Relaxed point defects in W3Ti2N5 (C2)

Each is one defect in a periodic cell, named by the atoms that it adds and removes. Nearby atoms may have rearranged, and its site needn't be the most stable one. Unless it was free, the lattice is the bulk crystal's, which may come from another functional.

O in place of one N atom (N39OTi16W24), relaxed in r2SCAN:
80
Lattice="0 -9.8926 0 -6.153 4.9463 -6.3477 6.3852 -4.9463 -6.347" pbc="T T T"
Ti -0.443 -7.407 -11.436
Ti -0.421 -2.47 -11.438
N 0.826 -5.786 -10.795
N 0.826 -0.823 -10.8
W -1.085 -4.952 -10.157
W 2.049 -2.478 -10.159
W -1.084 -0.005 -10.162
W 2.054 -7.413 -10.128
N 0.178 -8.241 -9.529
N -2.962 -5.768 -9.518
N 3.308 -5.768 -9.517
N 0.176 -3.298 -9.522
W 1.435 -9.895 -8.887
W -1.7 -7.424 -8.885
W 1.432 -4.951 -8.883
W -1.699 -2.478 -8.886
N 2.659 -3.302 -8.25
N -0.471 -0.827 -8.253
N 2.659 -8.245 -8.243
N -0.476 -5.774 -8.249
N -3.613 -3.3 -8.24
N -3.609 1.645 -8.248
Ti 3.905 -9.886 -7.604
Ti 0.769 -7.411 -7.603
Ti -2.366 -4.935 -7.603
Ti 3.9 -4.94 -7.605
Ti 0.771 -2.464 -7.606
Ti -2.362 0.009 -7.607
N 5.135 -13.191 -6.99
N 1.997 -10.713 -6.994
N -1.138 -8.24 -6.993
N 5.131 -8.246 -6.991
N -4.277 -5.76 -6.984
N 1.996 -5.768 -6.99
N -1.133 -3.291 -6.995
N -4.273 -0.833 -6.988
W 6.365 -4.972 -6.356
W -2.99 -2.457 -6.357
W 0.118 -9.892 -6.349
W 3.25 -7.421 -6.346
W 0.118 -4.945 -6.346
W 3.249 -2.473 -6.349
W -6.152 -0.005 -6.347
W -3.018 2.474 -6.347
N 4.504 -10.716 -5.7
N 1.371 -8.241 -5.7
N -1.766 -5.768 -5.703
N 4.503 -5.776 -5.706
O -4.921 -3.296 -5.713
N 1.371 -3.294 -5.703
N -1.76 -0.822 -5.708
N -4.897 1.647 -5.703
Ti 2.596 -9.885 -5.088
Ti -0.537 -7.412 -5.09
Ti -3.656 -4.951 -5.085
Ti 2.595 -4.938 -5.09
Ti -0.534 -2.465 -5.088
Ti -3.67 0.001 -5.089
N 3.842 -8.249 -4.442
N 0.707 -5.775 -4.445
N -2.432 -3.297 -4.449
N 3.841 -3.3 -4.445
N 0.708 -0.828 -4.443
N -2.426 1.643 -4.445
W 1.934 -7.426 -3.809
W -1.2 -4.95 -3.811
W 1.933 -2.477 -3.809
W -1.2 -0.005 -3.811
N 0.058 -8.241 -3.174
N -3.076 -5.77 -3.176
N 3.194 -5.769 -3.175
N 0.059 -3.298 -3.173
W 1.316 -9.897 -2.533
W -1.819 -7.426 -2.538
W 1.319 -4.953 -2.535
W -1.815 -2.481 -2.537
N -0.59 -5.775 -1.905
N -0.595 -0.836 -1.901
Ti 0.643 -7.407 -1.277
Ti 0.654 -2.47 -1.256
